Relaxed surfaces of GeTe (R3m)

Miller indices refer to the conventional cell with roughly a = 4.0 Å, c = 23.3 Å. A slab's termination, or an adsorbate's site, needn't be the most stable one. Unless it was free, the lattice is the bulk crystal's, which may come from another functional.

A (0001) slab (4 Ge and 4 Te atoms), relaxed in r2SCAN+rVV10 with the first 4 atoms held:
8
Lattice="4.0032 0 0 -2.0016 3.4668 0 0 0 28.6449" pbc="T T F"
Ge 0 0 11.394
Te 2.002 1.156 12.902
Ge 0 2.311 15.743
Te 2.002 1.156 17.264
Ge 0 0 7.039
Te 0 2.311 8.558
Ge 0 2.311 20.086
Te 0 0 21.582

A (0001) slab (4 Ge and 4 Te atoms), relaxed in r2SCAN+rVV10 with the first 4 atoms held:
8
Lattice="4.0032 0 0 -2.0016 3.4668 0 0 0 28.7428" pbc="T T F"
Ge 0 2.311 11.478
Te 2.002 1.156 13
Ge 0 2.311 15.743
Te 0 0 17.25
Ge 0 0 7.046
Te 2.002 1.156 8.56
Ge 2.002 1.156 20.114
Te 0 0 21.617
